Relaxed structures: P63/mmc Er(0001) on P42/nmc HfO2(101)

2 cells of Er(0001) on 1 of HfO2(101), with [11-20] along [010]; the film is strained by +1.4% and −0.1% in the plane and −0.5% along its normal. The learned potential PET-MAD placed the film on the substrate, for up to three pairs of terminations. DFT then relaxed up to 6 Å on each side of the interface, with the rest of the substrate held and the rest of the film rigid, and the same atoms of each slab alone.

The interface (Er10Hf14O28), relaxed in r2SCAN+rVV10:
52
Lattice="3.5642 0 0 0 6.265 0 0 0 46.08" pbc="T T F"
O 1.766 5.683 6.57
O 0 2.238 6.773
Hf 1.776 1.302 7.404
Hf 0.012 4.524 7.501
O 1.786 3.644 8.085
O 3.558 0.114 8.33
O 1.778 1.509 9.472
O 0.002 4.261 9.735
Hf 1.781 3.38 10.33
Hf 0.001 0.277 10.374
O 1.782 5.679 10.958
O 0 2.149 11.225
O 1.782 3.565 12.415
O 0 0.022 12.699
Hf 0 2.3 13.289
Hf 1.782 5.433 13.289
O 1.782 1.446 13.88
O 0 4.168 14.164
O 1.782 5.593 15.346
O 0 2.05 15.63
Hf 1.782 1.196 16.221
Hf 0 4.328 16.221
O 1.782 3.474 16.811
O 0 6.196 17.096
O 1.782 1.356 18.277
O 0 4.077 18.561
Hf 0 0.091 19.152
Hf 1.782 3.223 19.152
O 1.782 5.502 19.743
O 0 1.959 20.027
O 1.783 3.396 21.211
O 0 6.087 21.5
Hf 3.563 2.09 22.079
Hf 1.782 5.259 22.103
O 1.781 1.247 22.65
O 0.002 3.965 22.971
O 1.784 5.391 24.187
O 3.563 1.856 24.515
Hf 3.563 4.133 24.987
Hf 1.779 0.986 25.188
O 1.782 3.33 25.81
O 0.003 5.923 25.999
Er 1.782 2.986 28.002
Er 3.564 0.028 28.093
Er 0.002 4.122 30.828
Er 1.783 1.027 31.026
Er 1.784 3.089 33.683
Er 0.002 6.222 33.683
Er 1.781 1.02 36.559
Er 3.563 4.152 36.559
Er 1.781 3.099 39.317
Er 3.564 6.232 39.317

The strained slab of P63/mmc Er(0001) alone (Er10), relaxed in r2SCAN+rVV10:
10
Lattice="3.5642 0 0 0 6.265 0 0 0 25.6" pbc="T T F"
Er 0.007 0.036 7.357
Er 1.789 3.169 7.359
Er 1.789 1.121 10.049
Er 0.006 4.254 10.05
Er 0.006 0.067 12.808
Er 1.788 3.199 12.808
Er 1.786 1.13 15.684
Er 0.004 4.262 15.684
Er 0.004 0.077 18.443
Er 1.786 3.209 18.443
